Relaxed structures from a DFT study of the reaction GeH2(g) + Cl* → GeH2Cl* (insertion in a surface bond) at a surface Ge atom on Cl-covered Ge(001)-2×1

They can include metastable forms and reference structures, such as a clean host or a free molecule. Learned potentials proposed many of the starting structures, and made any amorphous part.

A slab (Cl16Ge112H32), relaxed in r2SCAN+rVV10 with the first 64 atoms held:
160
Lattice="16.001 0 0 0 16.001 0 0 0 25" pbc="T T F"
H 2 0.829 6
H 6 0.829 6
H 10.001 0.829 6
H 14.001 0.829 6
H 2 3.171 6
H 6 3.171 6
H 10.001 3.171 6
H 14.001 3.171 6
H 2 4.829 6
H 6 4.829 6
H 10.001 4.829 6
H 14.001 4.829 6
H 2 7.171 6
H 6 7.171 6
H 10.001 7.171 6
H 14.001 7.171 6
H 2 8.83 6
H 6 8.83 6
H 10.001 8.83 6
H 14.001 8.83 6
H 2 11.172 6
H 6 11.172 6
H 10.001 11.172 6
H 14.001 11.172 6
H 2 12.83 6
H 6 12.83 6
H 10.001 12.83 6
H 14.001 12.83 6
H 2 15.172 6
H 6 15.172 6
H 10.001 15.172 6
H 14.001 15.172 6
Ge 2 2 7
Ge 6 2 7
Ge 10.001 2 7
Ge 14.001 2 7
Ge 2 6 7
Ge 6 6 7
Ge 10.001 6 7
Ge 14.001 6 7
Ge 2 10.001 7
Ge 6 10.001 7
Ge 10.001 10.001 7
Ge 14.001 10.001 7
Ge 2 14.001 7
Ge 6 14.001 7
Ge 10.001 14.001 7
Ge 14.001 14.001 7
Ge 0 2 8.414
Ge 4 2 8.414
Ge 8.001 2 8.414
Ge 12.001 2 8.414
Ge 0 6 8.414
Ge 4 6 8.414
Ge 8.001 6 8.414
Ge 12.001 6 8.414
Ge 0 10.001 8.414
Ge 4 10.001 8.414
Ge 8.001 10.001 8.414
Ge 12.001 10.001 8.414
Ge 0 14.001 8.414
Ge 4 14.001 8.414
Ge 8.001 14.001 8.414
Ge 12.001 14.001 8.414
Ge 4.028 0 9.823
Ge 7.973 0 9.823
Ge 12.028 0 9.823
Ge 15.974 0 9.823
Ge 4.027 4 9.823
Ge 7.973 4.001 9.823
Ge 12.028 4 9.823
Ge 15.973 4 9.823
Ge 4.027 8 9.823
Ge 7.973 8.001 9.823
Ge 12.028 8 9.823
Ge 15.974 8.001 9.823
Ge 4.027 12.001 9.823
Ge 7.973 12.001 9.823
Ge 12.028 12 9.823
Ge 15.974 12.001 9.823
Ge 2 0 11.16
Ge 10 0 11.16
Ge 2 4 11.16
Ge 10 4 11.16
Ge 2 8.001 11.16
Ge 10.001 8.001 11.16
Ge 2 12.001 11.16
Ge 10 12.001 11.16
Ge 6 0 11.309
Ge 14.001 0 11.309
Ge 6 4 11.309
Ge 14.001 4 11.309
Ge 6 8.001 11.309
Ge 14.001 8 11.309
Ge 6 12.001 11.309
Ge 14.001 12.001 11.309
Ge 2 2 12.536
Ge 10.001 2 12.536
Ge 2 6.001 12.536
Ge 10.001 6 12.536
Ge 2 10.001 12.536
Ge 10.001 10.001 12.536
Ge 2 14.001 12.536
Ge 10 14.001 12.536
Ge 6 2 12.766
Ge 14.001 2 12.766
Ge 6 6 12.766
Ge 14.001 6 12.766
Ge 6 10.001 12.766
Ge 14.001 10 12.766
Ge 6 14.001 12.766
Ge 14.001 14.001 12.766
Ge 0.089 2 14.079
Ge 3.911 2 14.079
Ge 8.09 2.001 14.079
Ge 11.911 2 14.079
Ge 0.089 5.999 14.079
Ge 3.911 6 14.079
Ge 8.09 6.001 14.079
Ge 11.911 6.001 14.079
Ge 0.089 10 14.079
Ge 3.911 10.001 14.08
Ge 8.09 10.001 14.079
Ge 11.911 10.001 14.079
Ge 0.089 14 14.079
Ge 3.911 14.001 14.08
Ge 8.09 14.001 14.079
Ge 11.911 14.001 14.079
Ge 0.739 -0.001 15.334
Ge 3.261 0 15.335
Ge 8.74 0 15.335
Ge 11.261 0 15.335
Ge 0.739 3.999 15.335
Ge 3.261 4 15.335
Ge 8.739 4 15.335
Ge 11.261 4.001 15.335
Ge 0.739 7.999 15.334
Ge 3.26 8.001 15.334
Ge 8.739 8 15.335
Ge 11.261 8.001 15.335
Ge 0.738 12 15.335
Ge 3.26 12.001 15.336
Ge 8.74 12.001 15.334
Ge 11.261 12.001 15.335
Cl 0 0 17.353
Cl 3.999 0 17.355
Cl 8.001 0.001 17.354
Cl 11.999 0 17.355
Cl 0.003 4 17.356
Cl 3.998 4.001 17.355
Cl 8.001 4.001 17.355
Cl 11.999 4.001 17.354
Cl -0.001 8 17.353
Cl 3.999 8.001 17.353
Cl 8.002 8.001 17.355
Cl 11.998 8.001 17.356
Cl 0.001 12 17.355
Cl 3.996 12.002 17.356
Cl 8.001 12.001 17.353
Cl 11.999 12.001 17.354

A slab (Cl16Ge113H34), relaxed in r2SCAN+rVV10 with the first 64 atoms held:
163
Lattice="16.001 0 0 0 16.001 0 0 0 25" pbc="T T F"
H 2 0.829 6
H 6 0.829 6
H 10.001 0.829 6
H 14.001 0.829 6
H 2 3.171 6
H 6 3.171 6
H 10.001 3.171 6
H 14.001 3.171 6
H 2 4.829 6
H 6 4.829 6
H 10.001 4.829 6
H 14.001 4.829 6
H 2 7.171 6
H 6 7.171 6
H 10.001 7.171 6
H 14.001 7.171 6
H 2 8.83 6
H 6 8.83 6
H 10.001 8.83 6
H 14.001 8.83 6
H 2 11.172 6
H 6 11.172 6
H 10.001 11.172 6
H 14.001 11.172 6
H 2 12.83 6
H 6 12.83 6
H 10.001 12.83 6
H 14.001 12.83 6
H 2 15.172 6
H 6 15.172 6
H 10.001 15.172 6
H 14.001 15.172 6
Ge 2 2 7
Ge 6 2 7
Ge 10.001 2 7
Ge 14.001 2 7
Ge 2 6 7
Ge 6 6 7
Ge 10.001 6 7
Ge 14.001 6 7
Ge 2 10.001 7
Ge 6 10.001 7
Ge 10.001 10.001 7
Ge 14.001 10.001 7
Ge 2 14.001 7
Ge 6 14.001 7
Ge 10.001 14.001 7
Ge 14.001 14.001 7
Ge 0 2 8.414
Ge 4 2 8.414
Ge 8.001 2 8.414
Ge 12.001 2 8.414
Ge 0 6 8.414
Ge 4 6 8.414
Ge 8.001 6 8.414
Ge 12.001 6 8.414
Ge 0 10.001 8.414
Ge 4 10.001 8.414
Ge 8.001 10.001 8.414
Ge 12.001 10.001 8.414
Ge 0 14.001 8.414
Ge 4 14.001 8.414
Ge 8.001 14.001 8.414
Ge 12.001 14.001 8.414
Ge 4.024 -0.001 9.825
Ge 7.967 0.002 9.827
Ge 12.017 0.003 9.831
Ge 15.972 0 9.821
Ge 4.027 3.998 9.82
Ge 7.966 4.001 9.823
Ge 12.039 3.99 9.806
Ge 15.983 3.998 9.815
Ge 4.027 8.005 9.826
Ge 7.966 8.002 9.83
Ge 12.041 8.006 9.811
Ge 15.985 8.002 9.822
Ge 4.035 11.998 9.832
Ge 7.961 11.999 9.832
Ge 12.016 12.002 9.825
Ge 15.978 12.002 9.82
Ge 10.012 3.991 11.129
Ge 10.015 8.027 11.136
Ge 9.985 0.003 11.181
Ge 2.004 4.005 11.16
Ge 2.005 8.001 11.171
Ge 2.004 11.992 11.163
Ge 9.986 11.997 11.172
Ge 1.996 15.997 11.162
Ge 13.996 -0.001 11.306
Ge 5.992 4.023 11.316
Ge 14.006 3.989 11.286
Ge 5.989 8.014 11.324
Ge 14.009 8.005 11.297
Ge 6.001 11.965 11.346
Ge 13.997 12.008 11.291
Ge 5.997 15.993 11.319
Ge 1.991 2.001 12.53
Ge 2.014 5.997 12.544
Ge 10.081 6.004 12.459
Ge 1.995 13.995 12.535
Ge 9.99 2.024 12.557
Ge 2.007 10 12.552
Ge 9.995 9.996 12.558
Ge 9.989 13.998 12.556
Ge 14.025 5.983 12.723
Ge 14.003 10.017 12.738
Ge 5.973 2.01 12.76
Ge 14.005 2.001 12.757
Ge 5.962 6.023 12.781
Ge 5.992 13.988 12.777
Ge 14.002 14.001 12.758
Ge 5.993 9.969 12.851
Ge 8.14 6.064 13.917
Ge 0.081 6 14.047
Ge 11.963 6.032 14.041
Ge 0.086 2.002 14.079
Ge 3.892 2.001 14.082
Ge 8.048 1.982 14.109
Ge 11.919 1.996 14.085
Ge 3.886 6.031 14.143
Ge 0.069 10 14.054
Ge 11.933 9.999 14.057
Ge 0.083 13.994 14.079
Ge 3.899 13.992 14.086
Ge 8.078 13.982 14.11
Ge 11.917 13.996 14.08
Ge 8.113 9.947 14.153
Ge 3.88 9.969 14.15
Ge 8.793 4.083 15.135
Ge 0.72 4.011 15.328
Ge 3.243 4.001 15.34
Ge 11.306 4.035 15.295
Ge 0.666 7.999 15.309
Ge 11.263 8.007 15.295
Ge 0.717 11.989 15.333
Ge 11.287 11.989 15.332
Ge 0.729 15.998 15.33
Ge 3.25 15.997 15.332
Ge 11.273 15.997 15.342
Ge 8.729 7.897 15.407
Ge 3.183 7.998 15.448
Ge 3.237 11.999 15.35
Ge 8.768 11.976 15.358
Ge 8.752 15.989 15.357
Cl 6.035 7.916 15.733
Cl 15.714 7.988 17.24
Cl 15.948 4.008 17.338
Cl 7.976 4.668 17.29
Cl 12.106 8.043 17.297
Cl 15.966 11.992 17.349
Cl 3.993 0.005 17.354
Cl 12.001 0.019 17.367
Cl 15.991 0.002 17.351
Cl 8.031 0.069 17.388
Cl 4.001 3.97 17.361
Cl 11.852 4.08 17.382
Cl 8.075 11.946 17.403
Cl 3.97 12.033 17.375
Cl 12.028 11.998 17.355
Cl 3.345 7.993 17.602
Ge 8.47 6.944 17.654
H 9.725 6.681 18.48
H 7.237 7.264 18.48

A slab (Cl16Ge113H34), relaxed in r2SCAN+rVV10 with the first 64 atoms held:
163
Lattice="16.001 0 0 0 16.001 0 0 0 25" pbc="T T F"
H 2 0.829 6
H 6 0.829 6
H 10.001 0.829 6
H 14.001 0.829 6
H 2 3.171 6
H 6 3.171 6
H 10.001 3.171 6
H 14.001 3.171 6
H 2 4.829 6
H 6 4.829 6
H 10.001 4.829 6
H 14.001 4.829 6
H 2 7.171 6
H 6 7.171 6
H 10.001 7.171 6
H 14.001 7.171 6
H 2 8.83 6
H 6 8.83 6
H 10.001 8.83 6
H 14.001 8.83 6
H 2 11.172 6
H 6 11.172 6
H 10.001 11.172 6
H 14.001 11.172 6
H 2 12.83 6
H 6 12.83 6
H 10.001 12.83 6
H 14.001 12.83 6
H 2 15.172 6
H 6 15.172 6
H 10.001 15.172 6
H 14.001 15.172 6
Ge 2 2 7
Ge 6 2 7
Ge 10.001 2 7
Ge 14.001 2 7
Ge 2 6 7
Ge 6 6 7
Ge 10.001 6 7
Ge 14.001 6 7
Ge 2 10.001 7
Ge 6 10.001 7
Ge 10.001 10.001 7
Ge 14.001 10.001 7
Ge 2 14.001 7
Ge 6 14.001 7
Ge 10.001 14.001 7
Ge 14.001 14.001 7
Ge 0 2 8.414
Ge 4 2 8.414
Ge 8.001 2 8.414
Ge 12.001 2 8.414
Ge 0 6 8.414
Ge 4 6 8.414
Ge 8.001 6 8.414
Ge 12.001 6 8.414
Ge 0 10.001 8.414
Ge 4 10.001 8.414
Ge 8.001 10.001 8.414
Ge 12.001 10.001 8.414
Ge 0 14.001 8.414
Ge 4 14.001 8.414
Ge 8.001 14.001 8.414
Ge 12.001 14.001 8.414
Ge 4.032 0.004 9.828
Ge 7.973 0 9.824
Ge 12.023 0.003 9.828
Ge 15.972 0 9.823
Ge 4.028 3.999 9.823
Ge 7.973 3.999 9.824
Ge 12.024 3.997 9.824
Ge 15.971 4 9.824
Ge 4.03 7.999 9.824
Ge 7.973 8.002 9.819
Ge 12.032 8.001 9.819
Ge 15.976 8.001 9.822
Ge 4.024 12 9.819
Ge 7.973 12.001 9.821
Ge 12.033 12 9.818
Ge 15.973 12.001 9.825
Ge 10.003 8.002 11.148
Ge 10.008 11.998 11.148
Ge 2 -0.001 11.159
Ge 9.994 0.006 11.17
Ge 1.999 4 11.158
Ge 9.998 3.99 11.165
Ge 2.002 8 11.16
Ge 2 12.001 11.161
Ge 6.008 0.011 11.321
Ge 13.999 -0.001 11.31
Ge 6 3.997 11.312
Ge 13.996 3.998 11.311
Ge 6.004 7.995 11.311
Ge 14.003 8.002 11.306
Ge 5.995 12.002 11.301
Ge 13.999 12.002 11.312
Ge 1.994 2 12.534
Ge 2 5.999 12.535
Ge 10.006 6.003 12.515
Ge 2.001 10 12.536
Ge 10.008 10.001 12.523
Ge 2.001 14.002 12.537
Ge 10.011 13.993 12.523
Ge 9.98 2.001 12.564
Ge 6.018 2.012 12.792
Ge 13.992 1.997 12.769
Ge 6.012 5.993 12.769
Ge 14.001 6.003 12.761
Ge 5.995 10.003 12.755
Ge 13.998 9.999 12.767
Ge 5.997 13.999 12.757
Ge 13.995 14.002 12.77
Ge 8.094 13.994 14.045
Ge 0.084 2 14.081
Ge 3.908 1.998 14.073
Ge 11.902 1.993 14.084
Ge 0.088 6 14.079
Ge 3.915 6.002 14.074
Ge 8.114 5.96 14.067
Ge 11.907 6.003 14.06
Ge 0.089 10.001 14.077
Ge 3.912 10.001 14.08
Ge 8.088 10.012 14.051
Ge 11.907 9.999 14.082
Ge 0.088 14 14.077
Ge 3.913 14.003 14.082
Ge 11.906 14.006 14.088
Ge 8.094 2.044 14.155
Ge 0.735 -0.001 15.333
Ge 3.255 0.003 15.335
Ge 0.738 4 15.337
Ge 3.258 3.999 15.32
Ge 11.249 4.007 15.306
Ge 0.737 8.001 15.331
Ge 3.259 7.999 15.332
Ge 8.719 7.995 15.279
Ge 11.241 7.995 15.325
Ge 0.739 12.001 15.333
Ge 3.26 12.002 15.335
Ge 8.735 12.001 15.323
Ge 11.255 12 15.332
Ge 8.711 15.977 15.328
Ge 11.239 0 15.354
Ge 8.739 4.035 15.462
Cl 4.019 3.99 17.34
Cl 12.123 4.044 17.284
Cl 7.896 7.983 17.283
Cl 15.994 8 17.35
Cl 7.988 11.943 17.339
Cl 7.86 15.754 17.29
Cl 3.977 0.012 17.361
Cl 0.034 4.001 17.368
Cl 3.987 7.989 17.358
Cl 11.931 7.98 17.365
Cl 3.996 12.001 17.356
Cl 11.984 11.992 17.356
Cl 15.998 11.999 17.352
Cl 11.975 15.999 17.374
Cl 15.993 15.999 17.351
Ge 8.345 4.387 17.848
H 6.881 4.622 18.183
H 9.282 5.503 18.28
Cl 8.998 2.609 18.86

A slab (Cl16Ge113H34), relaxed in r2SCAN+rVV10 with the first 64 atoms held:
163
Lattice="16.001 0 0 0 16.001 0 0 0 25" pbc="T T F"
H 2 0.829 6
H 6 0.829 6
H 10.001 0.829 6
H 14.001 0.829 6
H 2 3.171 6
H 6 3.171 6
H 10.001 3.171 6
H 14.001 3.171 6
H 2 4.829 6
H 6 4.829 6
H 10.001 4.829 6
H 14.001 4.829 6
H 2 7.171 6
H 6 7.171 6
H 10.001 7.171 6
H 14.001 7.171 6
H 2 8.83 6
H 6 8.83 6
H 10.001 8.83 6
H 14.001 8.83 6
H 2 11.172 6
H 6 11.172 6
H 10.001 11.172 6
H 14.001 11.172 6
H 2 12.83 6
H 6 12.83 6
H 10.001 12.83 6
H 14.001 12.83 6
H 2 15.172 6
H 6 15.172 6
H 10.001 15.172 6
H 14.001 15.172 6
Ge 2 2 7
Ge 6 2 7
Ge 10.001 2 7
Ge 14.001 2 7
Ge 2 6 7
Ge 6 6 7
Ge 10.001 6 7
Ge 14.001 6 7
Ge 2 10.001 7
Ge 6 10.001 7
Ge 10.001 10.001 7
Ge 14.001 10.001 7
Ge 2 14.001 7
Ge 6 14.001 7
Ge 10.001 14.001 7
Ge 14.001 14.001 7
Ge 0 2 8.414
Ge 4 2 8.414
Ge 8.001 2 8.414
Ge 12.001 2 8.414
Ge 0 6 8.414
Ge 4 6 8.414
Ge 8.001 6 8.414
Ge 12.001 6 8.414
Ge 0 10.001 8.414
Ge 4 10.001 8.414
Ge 8.001 10.001 8.414
Ge 12.001 10.001 8.414
Ge 0 14.001 8.414
Ge 4 14.001 8.414
Ge 8.001 14.001 8.414
Ge 12.001 14.001 8.414
Ge 7.975 0.002 9.824
Ge 15.975 0.001 9.825
Ge 4.032 4.004 9.827
Ge 7.977 4 9.825
Ge 12.029 4.003 9.825
Ge 15.976 3.999 9.824
Ge 4.025 8.001 9.824
Ge 7.972 7.998 9.825
Ge 12.024 8 9.825
Ge 15.969 7.997 9.827
Ge 4.026 11.999 9.825
Ge 7.966 12.004 9.816
Ge 12.026 11.999 9.824
Ge 15.977 12.003 9.817
Ge 4.024 15.998 9.817
Ge 12.035 15.998 9.815
Ge 9.988 12.003 11.149
Ge 10.013 15.999 11.149
Ge 2.003 0.001 11.161
Ge 2.003 4.001 11.163
Ge 10.004 4.001 11.168
Ge 1.998 8 11.163
Ge 9.998 8.001 11.168
Ge 1.998 12 11.161
Ge 14 0.001 11.309
Ge 6.008 4.006 11.317
Ge 14.003 3.995 11.312
Ge 5.998 8.006 11.312
Ge 13.993 7.996 11.317
Ge 6.001 11.999 11.31
Ge 14.009 12.005 11.299
Ge 5.992 15.997 11.299
Ge 2.01 2.001 12.54
Ge 10.031 1.991 12.527
Ge 2 6 12.541
Ge 1.991 10 12.54
Ge 9.97 10.01 12.528
Ge 2 14.001 12.536
Ge 10.001 14.001 12.525
Ge 10 6.001 12.555
Ge 5.992 1.991 12.751
Ge 13.993 1.998 12.772
Ge 6.008 6.014 12.778
Ge 13.993 5.987 12.778
Ge 6.009 10.003 12.773
Ge 14.009 10.01 12.751
Ge 5.998 14.001 12.761
Ge 14.003 14.001 12.761
Ge 8.096 1.977 14.014
Ge 11.905 10.022 14.015
Ge 0.089 1.993 14.066
Ge 3.917 2.004 14.095
Ge 11.916 2.002 14.118
Ge 0.087 6.007 14.085
Ge 3.914 5.994 14.086
Ge 8.098 6.026 14.11
Ge 11.904 5.978 14.11
Ge 0.083 9.997 14.094
Ge 3.912 10.007 14.067
Ge 8.087 9.995 14.12
Ge 0.089 14.001 14.078
Ge 3.911 14 14.078
Ge 8.09 14.004 14.067
Ge 11.911 13.997 14.066
Ge 0.74 0.001 15.333
Ge 8.736 0.001 15.314
Ge 0.721 3.995 15.318
Ge 8.633 3.972 15.302
Ge 3.279 8.006 15.32
Ge 11.363 8.029 15.305
Ge 0.739 12.002 15.337
Ge 3.26 12 15.333
Ge 8.749 12.014 15.327
Ge 11.265 11.998 15.314
Ge 3.262 15.999 15.337
Ge 11.252 15.986 15.326
Ge 3.239 4.002 15.351
Ge 11.162 3.994 15.377
Ge 0.761 7.999 15.351
Ge 8.836 8.006 15.386
Cl 7.408 3.713 17.063
Cl 12.59 8.296 17.064
Cl 15.936 3.988 17.323
Cl 4.059 8.012 17.327
Cl 12.004 12.017 17.334
Cl 7.998 15.988 17.335
Cl 15.998 0.004 17.352
Cl 3.844 4.017 17.414
Cl 0.153 7.982 17.413
Cl 0.004 12.005 17.358
Cl 4.003 11.998 17.352
Cl 8.02 12.011 17.353
Cl 3.996 15.997 17.359
Cl 11.982 15.997 17.352
Cl 11.87 3.974 17.475
Cl 8.126 8.04 17.474
Ge 10.025 5.983 17.747
H 9.18 5.159 18.756
H 10.873 6.785 18.77
